Relaxed point defects in Lu3Ga5O12 (Ia-3d)

Each is one defect in a periodic cell, named by the atoms that it adds and removes. Nearby atoms may have rearranged, and its site needn't be the most stable one. Unless it was free, the lattice is the bulk crystal's, which may come from another functional.

One Lu vacancy (Ga20Lu11O48, charge -3), loosely relaxed in r2SCAN:
79
Lattice="6.0858 6.0858 -6.0858 6.0858 6.0858 6.0858 6.0858 -6.0858 -6.0858" pbc="T T T"
O 11.662 0.807 -10.473
Ga 9.132 -3.035 -9.126
Ga 10.767 -0.001 -9.133
O 13.39 2.532 -8.823
O 9.477 1.205 -8.453
Ga 12.18 3.065 -7.609
O 8.429 3.338 -7.312
O 7.933 -0.32 -6.805
O 6.792 -4.235 -6.453
O 11.474 1.846 -6.416
O 12.873 4.263 -6.386
Ga 9.159 -1.522 -6.119
Lu 9.146 1.51 -6.103
Ga 9.123 4.561 -6.113
Lu 15.232 4.572 -6.078
Ga 6.1 6.093 -6.055
O 6.788 1.82 -5.794
O 7.913 5.774 -5.581
O 10.337 -0.321 -5.369
O 14.02 6.403 -5.375
O 8.423 -2.68 -4.9
O 14.515 2.746 -4.867
O 9.83 3.367 -4.895
Ga 6.094 3.019 -4.571
Lu 12.156 3.055 -4.561
Lu 6.113 -3.104 -4.546
O 6.419 -0.667 -4.255
O 11.825 5.406 -4.253
O 12.472 0.711 -4.249
O 9.64 7.424 -3.856
O 8.83 1.202 -3.758
O 15.563 4.878 -3.726
O 4.855 2.332 -3.383
O 7.304 3.552 -3.358
O 13.368 8.413 -3.365
Ga 9.117 9.092 -3.056
Lu 4.565 -0.001 -3.047
Ga 7.628 -0.002 -3.047
Lu 10.652 -0.002 -3.047
Ga 9.117 3.076 -3.039
Ga 10.535 6.085 -3.047
Lu 13.694 6.086 -3.047
O 4.855 -2.334 -2.71
O 10.966 2.322 -2.727
O 13.369 3.756 -2.728
O 2.712 1.207 -2.38
O 8.83 -1.204 -2.337
O 9.639 4.746 -2.24
O 6.418 0.664 -1.839
O 11.825 6.763 -1.84
O 5.577 5.276 -1.709
Lu 6.114 3.103 -1.545
Ga 12.143 3.071 -1.525
Lu 12.154 9.116 -1.534
O 8.424 2.678 -1.196
O 3.692 3.308 -1.211
O 9.828 8.801 -1.2
O 4.277 -0.338 -0.714
O 10.338 0.32 -0.725
O 7.912 6.396 -0.512
O 11.524 4.248 -0.269
Lu 9.102 4.585 -0.065
Ga 6.085 0.006 0.005
Ga 9.16 1.52 0.024
Ga 6.099 6.076 -0.04
Ga 12.17 6.077 -0.013
Ga 9.123 7.609 0.02
Lu 3.018 1.499 0.057
O 5.439 1.835 0.261
O 11.472 10.323 0.323
O 6.792 4.233 0.36
O 10.362 6.422 0.706
O 9.779 2.776 1.202
Ga 6.057 3.012 1.517
O 8.798 4.876 2.372
O 4.879 3.762 2.717
Ga 9.133 3.032 3.031
Ga 7.59 6.084 3.038
O 6.387 5.374 4.241

One Lu vacancy (Ga20Lu11O48, charge -2, atomic moments summing to 0.9 μB), relaxed in r2SCAN:
79
Lattice="6.0858 6.0858 -6.0858 6.0858 6.0858 6.0858 6.0858 -6.0858 -6.0858" pbc="T T T"
O 11.683 0.811 -10.457
Ga 9.136 -3.034 -9.132
Ga 10.753 -0.002 -9.131
Ga 9.136 3.032 -9.134
O 13.394 2.529 -8.824
O 9.48 1.204 -8.447
Ga 12.173 3.059 -7.608
O 8.431 3.341 -7.309
O 7.928 -0.317 -6.802
O 6.787 -4.236 -6.448
O 11.474 1.838 -6.417
O 12.871 4.26 -6.389
Ga 9.149 -1.521 -6.118
Lu 9.143 1.514 -6.103
Ga 9.129 4.559 -6.109
Lu 15.228 4.571 -6.076
Ga 6.094 6.093 -6.067
Ga 12.167 6.087 -6.08
O 6.786 1.823 -5.79
O 7.909 5.778 -5.58
O 10.34 -0.325 -5.376
O 14.013 6.401 -5.376
O 8.429 -2.688 -4.899
O 14.517 2.743 -4.871
O 9.829 3.368 -4.889
Lu 6.117 -3.076 -4.552
Ga 6.088 3.023 -4.572
Lu 12.161 3.056 -4.564
O 6.418 -0.672 -4.258
O 11.824 5.401 -4.252
O 12.472 0.712 -4.244
O 9.618 7.41 -3.856
O 8.829 1.198 -3.757
O 15.565 4.88 -3.732
O 4.858 2.331 -3.384
O 7.309 3.555 -3.357
O 13.374 8.414 -3.362
Ga 9.12 9.106 -3.053
Lu 4.563 -0.001 -3.048
Ga 7.621 -0.001 -3.047
Lu 10.654 -0.001 -3.048
Ga 9.12 3.064 -3.041
Ga 10.551 6.085 -3.047
Lu 13.697 6.085 -3.046
O 4.858 -2.334 -2.711
O 10.961 2.333 -2.724
O 13.375 3.755 -2.732
O 2.712 1.21 -2.375
O 8.828 -1.2 -2.337
O 9.619 4.759 -2.24
O 6.417 0.669 -1.836
O 11.824 6.769 -1.842
O 5.595 5.271 -1.721
Lu 6.117 3.075 -1.543
Ga 12.155 3.07 -1.527
Lu 12.16 9.115 -1.529
O 8.428 2.685 -1.196
O 3.705 3.324 -1.217
O 9.827 8.801 -1.206
O 4.273 -0.337 -0.713
O 10.341 0.324 -0.717
O 7.908 6.392 -0.514
O 11.512 4.253 -0.286
Lu 3.014 1.503 0.026
Ga 9.148 1.519 0.023
Lu 9.1 4.58 -0.037
Ga 6.094 6.076 -0.028
Ga 12.167 6.082 -0.014
Ga 9.129 7.609 0.015
O 5.425 1.831 0.278
O 11.474 10.331 0.324
O 6.788 4.233 0.354
O 10.359 6.42 0.704
O 9.792 2.758 1.209
Ga 6.07 3.013 1.518
O 8.799 4.873 2.365
O 4.875 3.749 2.714
Ga 7.596 6.084 3.037
O 6.388 5.372 4.236

One Ga vacancy (Ga19Lu12O48, charge -3), loosely relaxed in r2SCAN:
79
Lattice="6.0858 6.0858 -6.0858 6.0858 6.0858 6.0858 6.0858 -6.0858 -6.0858" pbc="T T T"
O 11.845 0.693 -10.353
Ga 9.126 -3.032 -9.117
Ga 10.65 -0.001 -9.129
O 13.37 2.35 -8.806
O 9.458 1.224 -8.435
Ga 12.167 3.019 -7.617
O 8.429 3.358 -7.304
O 7.931 -0.324 -6.779
O 12.925 4.234 -6.491
O 6.786 -4.261 -6.402
O 11.461 1.846 -6.396
Ga 9.134 -1.513 -6.11
Ga 12.175 0.012 -6.098
Lu 9.112 1.513 -6.098
Ga 9.142 4.55 -6.086
Lu 15.199 4.572 -6.076
Ga 6.09 6.073 -6.075
Ga 12.164 6.055 -6.049
O 6.839 1.85 -5.681
O 10.343 -0.321 -5.39
O 7.911 5.724 -5.415
O 14.017 6.409 -5.394
O 8.375 -2.639 -4.894
O 14.515 2.726 -4.868
O 9.802 3.336 -4.879
Lu 6.102 -3.054 -4.557
Ga 6.081 3.066 -4.555
Lu 12.144 3.142 -4.554
O 6.396 -0.671 -4.257
O 12.491 0.67 -4.26
O 11.942 5.272 -4.344
O 9.359 7.386 -3.859
O 8.819 1.213 -3.715
O 15.543 4.861 -3.738
O 4.872 2.346 -3.363
O 7.285 3.736 -3.367
O 13.389 8.458 -3.406
Ga 9.138 9.09 -3.074
Lu 4.559 -0.001 -3.044
Ga 7.608 -0.001 -3.044
Lu 10.656 -0.001 -3.043
Ga 9.138 3.08 -3.013
Lu 7.85 6.087 -3.043
Lu 13.453 6.086 -3.042
O 4.873 -2.348 -2.724
O 10.964 2.327 -2.706
O 13.389 3.713 -2.683
O 8.82 -1.214 -2.372
O 2.723 1.216 -2.373
O 9.359 4.785 -2.229
O 6.396 0.671 -1.83
O 5.758 5.391 -1.82
O 11.942 6.899 -1.744
Ga 12.158 3.043 -1.508
Lu 6.102 3.053 -1.53
Lu 12.145 9.029 -1.533
O 8.375 2.638 -1.193
O 3.753 3.351 -1.197
O 9.801 8.835 -1.208
O 4.251 -0.338 -0.716
O 10.344 0.32 -0.697
O 7.911 6.446 -0.671
O 11.499 4.249 -0.294
Lu 9.157 4.576 -0.099
Ga 9.134 1.511 0.023
Ga 12.163 6.115 -0.039
Ga 9.143 7.621 -0.001
Lu 3.071 1.509 0.098
O 5.413 1.836 0.291
O 6.786 4.26 0.315
O 11.462 10.325 0.31
O 10.337 6.423 0.715
O 9.839 2.732 1.196
Ga 6.073 3.042 1.506
O 8.809 4.868 2.371
O 4.878 3.757 2.704
Ga 9.126 3.031 3.03
Ga 7.608 6.085 3.042
O 6.406 5.415 4.259

One Ga vacancy (Ga19Lu12O48, charge -2, atomic moments summing to 0.9 μB), loosely relaxed in r2SCAN:
79
Lattice="6.0858 6.0858 -6.0858 6.0858 6.0858 6.0858 6.0858 -6.0858 -6.0858" pbc="T T T"
O 11.851 0.696 -10.348
Ga 9.126 -3.032 -9.123
Ga 10.653 0 -9.129
O 13.379 2.351 -8.799
O 9.452 1.217 -8.432
Ga 12.169 3.026 -7.609
O 8.427 3.36 -7.3
O 7.923 -0.329 -6.776
O 12.904 4.245 -6.456
O 6.787 -4.259 -6.408
O 11.467 1.841 -6.397
Ga 9.134 -1.519 -6.104
Ga 12.176 0.008 -6.096
Lu 9.119 1.514 -6.097
Ga 9.142 4.553 -6.084
Lu 15.205 4.572 -6.077
Ga 6.091 6.077 -6.077
Ga 12.163 6.081 -6.07
O 6.817 1.839 -5.718
O 10.342 -0.323 -5.393
O 7.912 5.732 -5.412
O 14.01 6.414 -5.397
O 8.392 -2.666 -4.886
O 14.513 2.725 -4.872
O 9.816 3.344 -4.879
Lu 6.096 -3.058 -4.557
Ga 6.083 3.059 -4.564
Lu 12.148 3.105 -4.551
O 6.402 -0.685 -4.251
O 12.49 0.682 -4.257
O 11.937 5.311 -4.335
O 9.361 7.373 -3.846
O 8.814 1.214 -3.727
O 15.538 4.868 -3.741
O 4.874 2.351 -3.369
O 7.293 3.733 -3.375
O 13.384 8.448 -3.391
Ga 9.14 9.104 -3.058
Lu 4.562 -0.002 -3.043
Ga 7.609 0 -3.043
Lu 10.65 0 -3.043
Ga 9.14 3.068 -3.028
Lu 7.805 6.084 -3.042
Lu 13.511 6.084 -3.046
Ga 15.211 9.117 -3.05
O 4.874 -2.353 -2.719
O 10.963 2.331 -2.709
O 13.385 3.722 -2.696
O 8.815 -1.213 -2.361
O 2.722 1.216 -2.369
O 9.359 4.798 -2.239
O 6.401 0.684 -1.835
O 5.765 5.389 -1.825
O 11.936 6.86 -1.752
Ga 12.16 3.047 -1.511
Lu 6.097 3.056 -1.53
Lu 12.149 9.07 -1.536
O 8.392 2.664 -1.201
O 3.747 3.356 -1.206
O 9.817 8.827 -1.208
O 4.253 -0.335 -0.716
O 10.344 0.323 -0.695
O 7.912 6.44 -0.674
O 11.486 4.244 -0.295
Lu 9.147 4.577 -0.063
Ga 9.135 1.517 0.016
Ga 12.162 6.089 -0.015
Ga 9.142 7.618 -0.003
Lu 3.062 1.507 0.061
O 5.4 1.841 0.293
O 6.787 4.258 0.321
O 11.467 10.33 0.311
O 10.338 6.419 0.714
O 9.833 2.728 1.204
Ga 6.075 3.038 1.509
O 8.808 4.868 2.367
O 4.877 3.754 2.707
Ga 7.607 6.085 3.042
O 6.405 5.404 4.256

One interstitial O atom (Ga20Lu12O49, charge -2), loosely relaxed in r2SCAN:
81
Lattice="6.0858 6.0858 -6.0858 6.0858 6.0858 6.0858 6.0858 -6.0858 -6.0858" pbc="T T T"
O 11.949 0.37 -10.441
Ga 9.143 -2.99 -9.133
Ga 10.634 0.156 -9.073
Ga 9.325 2.978 -9.063
O 11.036 1.987 -8.981
O 13.477 2.368 -8.775
O 9.129 0.976 -8.182
Ga 12.07 2.999 -7.682
O 8.502 3.361 -7.308
O 7.811 -0.468 -6.692
O 6.776 -4.247 -6.386
O 12.871 4.22 -6.428
O 11.461 1.837 -6.325
Ga 9.119 -1.546 -6.059
Ga 12.154 0.017 -6.095
Lu 9.08 1.481 -6.059
Ga 9.224 4.567 -6.127
Lu 15.226 4.562 -6.094
O 6.79 1.824 -5.763
O 7.982 5.735 -5.463
O 10.326 -0.344 -5.362
O 14.006 6.396 -5.416
O 14.536 2.727 -4.877
O 9.826 3.362 -4.869
O 8.454 -2.744 -4.845
Lu 12.171 3.044 -4.588
Ga 6.096 3.083 -4.591
Lu 6.048 -3.083 -4.484
O 6.423 -0.68 -4.276
O 12.502 0.691 -4.252
O 11.82 5.361 -4.285
O 15.568 4.913 -3.758
O 9.469 7.281 -3.764
O 8.809 1.206 -3.715
O 4.885 2.421 -3.374
O 7.308 3.742 -3.379
O 13.448 8.435 -3.381
Lu 4.562 0.103 -3.074
Lu 7.587 6.088 -3.064
Ga 10.644 6.067 -3.064
Ga 7.599 -0.022 -3.041
Lu 10.662 -0.001 -3.045
Ga 9.132 3.045 -3.044
Lu 13.669 6.019 -3.039
Ga 9.156 9.12 -3.037
O 10.966 2.346 -2.714
O 13.376 3.726 -2.719
O 4.925 -1.864 -2.536
O 8.831 -1.203 -2.35
O 2.701 1.248 -2.358
O 9.448 4.871 -2.35
O 6.435 0.75 -1.845
O 5.743 5.393 -1.81
O 11.839 6.767 -1.843
Lu 12.232 9.085 -1.559
Ga 12.167 3.048 -1.496
Lu 6.085 3.081 -1.517
O 8.423 2.73 -1.223
O 3.741 3.368 -1.207
O 9.857 8.79 -1.228
O 10.348 0.325 -0.725
O 7.909 6.418 -0.699
O 4.273 -0.212 -0.636
O 11.409 4.244 -0.325
Ga 12.214 12.117 -0.051
Ga 6.104 -0.013 -0.037
Lu 3.038 1.524 0.018
Ga 9.127 1.518 -0.025
Lu 9.119 4.57 0.02
Ga 12.148 6.056 0.008
Ga 9.115 7.621 -0.03
O 11.48 10.279 0.224
O 5.438 1.857 0.324
O 6.789 4.281 0.324
O 10.338 6.443 0.684
O 9.785 2.746 1.162
Ga 6.151 3.044 1.526
O 8.822 4.877 2.317
O 4.905 3.725 2.715
Ga 7.636 6.075 3.016
O 6.435 5.378 4.226

One interstitial O atom (Ga20Lu12O49, charge -1, atomic moments summing to 0.9 μB), loosely relaxed in r2SCAN:
81
Lattice="6.0858 6.0858 -6.0858 6.0858 6.0858 6.0858 6.0858 -6.0858 -6.0858" pbc="T T T"
O 11.932 0.527 -10.426
Ga 9.149 -2.986 -9.137
Ga 10.674 0.034 -9.103
O 10.66 1.919 -8.817
O 13.368 2.335 -8.796
O 9.241 0.615 -7.943
Ga 12.009 2.979 -7.668
O 8.538 3.325 -7.323
O 7.802 -0.47 -6.692
O 12.833 4.216 -6.452
O 6.789 -4.245 -6.415
O 11.469 1.823 -6.3
Ga 9.127 -1.538 -6.057
Ga 12.16 -0.002 -6.078
Ga 9.194 4.565 -6.121
Lu 15.217 4.557 -6.118
Lu 9.111 1.5 -5.966
O 6.805 1.845 -5.77
O 7.965 5.74 -5.448
O 14.003 6.4 -5.423
O 10.339 -0.361 -5.327
O 14.523 2.736 -4.877
O 9.834 3.386 -4.86
O 8.439 -2.746 -4.849
Lu 12.181 3.049 -4.581
Ga 6.105 3.083 -4.588
Lu 6.009 -3.098 -4.501
O 6.445 -0.627 -4.298
O 11.824 5.375 -4.288
O 12.504 0.698 -4.241
O 15.575 4.905 -3.82
O 9.449 7.286 -3.753
O 8.832 1.216 -3.696
O 4.893 2.422 -3.375
O 7.323 3.748 -3.386
O 13.52 8.409 -3.371
Ga 3.155 -2.918 -3.062
Lu 4.593 0.119 -3.088
Lu 13.665 6.026 -3.091
Lu 7.604 6.083 -3.064
Ga 10.653 6.089 -3.063
Ga 7.613 -0.017 -3.045
Lu 10.674 -0.008 -3.037
Ga 9.149 3.056 -3.033
Ga 9.119 9.113 -3.043
O 4.997 -1.935 -2.715
O 10.98 2.362 -2.71
O 13.394 3.757 -2.729
O 8.831 -1.218 -2.364
O 2.724 1.265 -2.355
O 9.464 4.886 -2.343
O 11.864 6.791 -1.861
O 6.439 0.744 -1.846
O 5.798 5.369 -1.821
Lu 6.104 3.071 -1.516
Ga 12.185 3.075 -1.503
Lu 12.223 9.099 -1.54
O 8.426 2.737 -1.226
O 3.756 3.384 -1.21
O 9.829 8.79 -1.234
O 4.261 -0.257 -0.697
O 10.347 0.324 -0.723
O 7.904 6.419 -0.7
O 11.432 4.26 -0.321
Ga 6.092 -0.024 -0.051
Lu 3.039 1.533 0.003
Ga 9.13 1.524 -0.031
Lu 9.139 4.593 -0.024
Ga 12.147 6.086 0.001
Ga 9.099 7.626 -0.021
O 11.486 10.307 0.245
O 5.433 1.836 0.332
O 6.804 4.261 0.342
O 10.343 6.46 0.675
O 9.801 2.777 1.134
Ga 6.163 3.016 1.536
O 8.817 4.93 2.313
O 4.925 3.689 2.731
Ga 7.632 6.124 3.04
O 6.453 5.371 4.237
Ga 6.12 6.059 6.045

One interstitial Lu atom (Ga20Lu13O48, charge +3), loosely relaxed in r2SCAN:
81
Lattice="6.0858 6.0858 -6.0858 6.0858 6.0858 6.0858 6.0858 -6.0858 -6.0858" pbc="T T T"
O 11.676 0.242 -10.231
O 13.35 2.239 -8.977
Ga 10.513 -0.842 -8.871
Lu 11.163 1.717 -8.74
O 9.437 0.723 -8.262
Ga 12.778 3.539 -7.698
O 8.629 3.291 -7.422
O 7.803 -0.405 -6.701
O 11.727 1.998 -6.637
O 6.707 -4.254 -6.279
Ga 9.215 -1.443 -6.153
O 12.971 4.418 -6.18
Lu 9.025 1.479 -6.054
Ga 9.216 4.514 -6.136
Lu 15.231 4.583 -6.062
Ga 18.201 6.044 -6.032
O 6.83 1.903 -5.82
O 10.391 -0.214 -5.434
O 7.93 5.682 -5.441
O 13.984 6.549 -5.277
O 8.567 -2.695 -4.979
O 14.435 2.591 -4.923
O 9.813 3.287 -4.904
Lu 6.36 -2.609 -4.709
Ga 6.095 3.031 -4.57
Lu 12.132 3.042 -4.615
O 6.439 -0.475 -4.308
O 12.481 0.727 -4.246
O 11.8 5.389 -4.24
O 15.336 4.702 -3.902
O 9.453 7.257 -3.786
O 8.838 1.178 -3.699
O 4.873 2.358 -3.368
O 13.257 8.482 -3.378
O 7.317 3.671 -3.338
Lu 10.685 0.044 -3.079
Lu 7.654 5.949 -3.14
Ga 9.163 9.045 -3.118
Lu 4.605 0.076 -3.025
Ga 7.598 0.082 -2.999
Ga 9.173 3.011 -3.019
Lu 13.634 6.007 -3.033
Ga 10.637 6.074 -3.028
O 5.232 -2.169 -2.729
O 10.956 2.304 -2.722
O 13.336 3.675 -2.7
O 9.468 4.828 -2.368
O 8.378 -1.449 -2.316
O 2.715 1.249 -2.254
O 6.432 0.758 -1.766
O 5.904 5.565 -1.795
O 11.813 6.838 -1.846
Lu 6.199 2.996 -1.484
Ga 12.128 2.989 -1.503
O 3.898 3.744 -1.484
Lu 12.066 9.142 -1.523
O 9.783 8.821 -1.27
O 8.527 2.73 -1.115
O 7.993 6.373 -0.751
O 4.291 -0.312 -0.696
O 10.289 0.3 -0.725
O 11.406 4.272 -0.363
Lu 9.142 4.621 -0.055
Ga 12.127 6.188 -0.05
Ga 9.149 7.599 -0.051
Lu 2.984 1.44 0.024
Ga 6.184 6.168 0.016
Ga 6.082 0.106 0.096
Ga 9.199 1.54 0.128
O 5.268 1.912 0.301
O 6.799 4.279 0.345
O 11.44 10.281 0.296
O 10.37 6.454 0.69
O 9.942 2.624 1.519
Ga 5.969 3.119 1.495
O 8.817 5.02 2.308
O 4.785 3.832 2.717
Ga 8.78 3.282 2.895
Ga 9.012 9.009 2.939
Ga 7.586 6.172 3.081
O 6.421 5.392 4.265

One interstitial Ga atom (Ga21Lu12O48, charge +3), loosely relaxed in r2SCAN:
81
Lattice="6.0858 6.0858 -6.0858 6.0858 6.0858 6.0858 6.0858 -6.0858 -6.0858" pbc="T T T"
O 11.846 0.716 -10.412
Ga 10.632 -0.193 -9.394
O 13.273 2.314 -8.749
O 9.664 1.239 -8.529
Ga 11.503 1.783 -8.061
Ga 12.831 4.033 -8.076
O 11.824 -0.265 -7.979
O 8.477 3.299 -7.325
O 7.925 -0.299 -6.786
O 6.772 -4.28 -6.479
O 11.418 1.791 -6.269
O 12.883 4.312 -6.319
Ga 9.121 -1.541 -6.102
Ga 9.156 4.547 -6.134
Lu 9.095 1.518 -5.994
Lu 15.215 4.542 -6.03
Ga 12.154 6.116 -5.993
O 6.787 1.81 -5.693
O 7.917 5.733 -5.429
O 10.322 -0.373 -5.346
O 14.011 6.443 -5.348
O 8.412 -2.76 -4.883
O 14.498 2.668 -4.871
O 9.791 3.402 -4.85
Lu 6.069 -3.072 -4.73
Lu 12.162 3.049 -4.608
Ga 6.072 3.043 -4.539
O 6.373 -0.757 -4.212
O 12.491 0.658 -4.192
O 11.853 5.395 -4.209
O 8.861 1.246 -3.75
O 15.445 4.793 -3.788
O 9.436 7.263 -3.746
O 4.862 2.319 -3.351
O 13.366 8.427 -3.362
O 7.24 3.766 -3.299
Ga 7.576 0.177 -3.18
Lu 4.512 0.082 -3.084
Lu 7.667 6.002 -3.099
Lu 10.676 0.004 -3.045
Ga 9.156 3.079 -3.027
Ga 10.656 6.088 -3.012
Lu 13.665 6.078 -3.032
O 5.008 -2.504 -2.653
O 10.952 2.33 -2.74
O 13.387 3.752 -2.727
O 8.482 -1.305 -2.383
O 2.697 1.199 -2.32
O 9.464 4.873 -2.322
O 6.403 0.63 -1.839
O 11.841 6.82 -1.817
Ga 12.166 3.04 -1.579
Lu 6.092 2.915 -1.494
Lu 12.167 9.116 -1.492
O 8.424 2.689 -1.234
O 3.778 3.39 -1.244
O 9.767 8.831 -1.244
O 4.283 -0.333 -0.73
O 10.308 0.262 -0.746
O 7.892 6.372 -0.683
O 11.483 4.259 -0.366
Lu 3.03 1.493 -0.028
Ga 9.138 1.508 -0.023
Lu 9.128 4.563 -0.031
Ga 12.148 6.085 -0.024
Ga 9.098 7.595 -0.03
Ga 6.095 6.043 0.114
O 6.738 4.225 0.274
O 5.359 1.816 0.355
O 11.446 10.345 0.375
O 10.341 6.415 0.675
O 9.833 2.729 1.195
Ga 6.065 3.048 1.53
O 8.84 4.869 2.354
O 4.854 3.758 2.733
Ga 3.117 2.972 2.973
Ga 9.059 3.058 2.983
Ga 9.077 9.074 3.049
Ga 7.613 6.047 3.077
O 6.418 5.317 4.257
Ga 6.104 6.061 6.024

One interstitial Ga atom (Ga21Lu12O48, charge +1), loosely relaxed in r2SCAN:
81
Lattice="6.0858 6.0858 -6.0858 6.0858 6.0858 6.0858 6.0858 -6.0858 -6.0858" pbc="T T T"
O 11.668 -0.008 -10.203
Ga 10.907 1.522 -9.377
Ga 10.529 -0.909 -8.785
O 13.488 2.425 -8.841
O 9.559 0.705 -8.326
Ga 12.128 3.063 -7.694
O 8.547 3.356 -7.333
O 7.867 -0.313 -6.756
O 12.844 4.264 -6.455
O 11.494 1.845 -6.415
O 6.669 -4.245 -6.215
Ga 9.145 -1.45 -6.103
Lu 9.164 1.513 -6.07
Lu 15.162 4.548 -6.137
Ga 9.163 4.587 -6.085
O 6.838 1.882 -5.789
O 10.377 -0.313 -5.373
O 7.907 5.764 -5.399
O 13.958 6.451 -5.399
O 8.517 -2.678 -4.919
O 14.416 2.619 -4.922
O 9.844 3.384 -4.882
Ga 6.106 3.075 -4.588
Lu 12.143 3.062 -4.586
Lu 6.281 -2.687 -4.547
O 6.462 -0.527 -4.274
O 11.842 5.383 -4.275
O 12.469 0.733 -4.237
O 15.334 4.722 -3.901
O 8.846 1.236 -3.754
O 9.461 7.294 -3.772
O 4.869 2.468 -3.352
O 7.341 3.709 -3.381
O 13.501 8.462 -3.343
Lu 4.59 0.179 -3.06
Ga 15.069 2.966 -3.129
Ga 9.161 3.051 -3.055
Ga 10.653 6.089 -3.067
Lu 13.678 6.067 -3.065
Lu 10.66 0.009 -3.031
Ga 7.649 0.068 -3.013
Lu 7.603 6.054 -3.038
O 4.878 -1.962 -2.694
O 10.947 2.327 -2.689
O 13.314 3.694 -2.666
O 8.824 -1.189 -2.377
O 9.465 4.882 -2.355
O 2.686 1.285 -2.253
O 11.848 6.826 -1.876
O 6.435 0.751 -1.819
O 5.948 5.275 -1.699
Lu 6.235 3.009 -1.462
Ga 12.115 3.003 -1.452
Lu 12.178 9.124 -1.527
O 3.803 3.678 -1.412
O 8.488 2.744 -1.196
O 9.843 8.808 -1.237
O 4.235 -0.24 -0.665
O 10.322 0.317 -0.673
O 7.951 6.398 -0.712
O 11.452 4.308 -0.315
Ga 9.141 7.613 -0.052
Ga 6.066 0.001 -0.011
Ga 9.119 1.521 0.017
Lu 9.157 4.617 -0.033
Ga 12.174 6.176 -0.037
Ga 12.121 12.105 0.044
Lu 3.003 1.51 0.061
Ga 6.138 6.095 0.05
O 11.444 10.26 0.229
O 5.357 1.886 0.32
O 6.886 4.241 0.408
O 10.389 6.487 0.685
O 9.823 2.69 1.295
Ga 6.138 3.024 1.546
O 8.796 5.077 2.276
O 4.923 3.74 2.725
Ga 3.117 3.047 3.035
Ga 9.077 3.394 3.018
Ga 7.574 6.187 3.074
O 6.438 5.41 4.277

One interstitial Ga atom (Ga21Lu12O48, charge +2, atomic moments summing to 0.8 μB), loosely relaxed in r2SCAN:
81
Lattice="6.0858 6.0858 -6.0858 6.0858 6.0858 6.0858 6.0858 -6.0858 -6.0858" pbc="T T T"
O 11.854 0.713 -10.387
Ga 10.628 -0.217 -9.393
O 13.273 2.312 -8.709
O 9.633 1.172 -8.516
Ga 11.491 1.752 -8.064
Ga 12.77 4.069 -8.067
O 11.817 -0.331 -7.971
O 8.467 3.294 -7.317
O 7.924 -0.3 -6.812
O 6.777 -4.264 -6.455
O 11.405 1.771 -6.27
O 12.92 4.296 -6.281
Ga 9.104 -1.536 -6.101
Ga 9.164 4.541 -6.14
Lu 15.222 4.541 -6.055
Lu 9.076 1.505 -5.976
Ga 12.174 6.126 -6.026
O 6.779 1.84 -5.738
O 7.934 5.739 -5.429
O 14.016 6.454 -5.358
O 10.314 -0.381 -5.338
O 8.411 -2.75 -4.869
O 14.489 2.653 -4.869
O 9.788 3.391 -4.852
Lu 6.069 -3.024 -4.7
Lu 12.162 3.041 -4.61
Ga 6.074 3.038 -4.549
O 6.376 -0.663 -4.335
O 12.494 0.654 -4.19
O 11.845 5.405 -4.23
O 15.436 4.777 -3.803
O 8.803 1.223 -3.737
O 9.426 7.281 -3.738
O 4.851 2.335 -3.365
O 13.38 8.415 -3.363
O 7.24 3.775 -3.317
Lu 4.565 0.079 -3.08
Ga 7.558 0.08 -3.108
Lu 7.665 6.012 -3.088
Ga 9.199 9.083 -3.086
Lu 10.653 -0.007 -3.026
Ga 9.137 3.059 -3.033
Ga 10.65 6.091 -3.032
Lu 13.665 6.074 -3.044
O 4.902 -2.63 -2.687
O 10.937 2.316 -2.74
O 13.373 3.739 -2.731
O 8.698 -1.264 -2.349
O 2.711 1.19 -2.311
O 9.463 4.873 -2.339
O 6.429 0.793 -1.814
O 11.84 6.821 -1.842
Ga 12.152 3.027 -1.576
Lu 6.085 2.973 -1.5
Lu 12.175 9.127 -1.498
O 8.431 2.723 -1.232
O 3.759 3.392 -1.243
O 9.791 8.808 -1.228
O 4.298 -0.346 -0.741
O 10.333 0.29 -0.717
O 7.879 6.363 -0.69
O 11.469 4.257 -0.383
Ga 12.141 6.106 -0.055
Lu 3.039 1.5 -0.019
Ga 9.135 1.521 -0.036
Lu 9.14 4.565 -0.023
Ga 9.081 7.589 -0.032
Ga 6.089 6.035 0.127
O 6.749 4.226 0.296
O 5.344 1.823 0.357
O 11.453 10.359 0.377
O 10.326 6.419 0.662
O 9.828 2.73 1.177
Ga 6.076 3.031 1.531
O 8.855 4.873 2.361
O 4.879 3.737 2.734
Ga 9.072 3.042 2.986
Ga 9.068 9.062 3.043
Ga 7.623 6.046 3.074
O 6.424 5.33 4.264
Ga 6.113 6.074 6.037
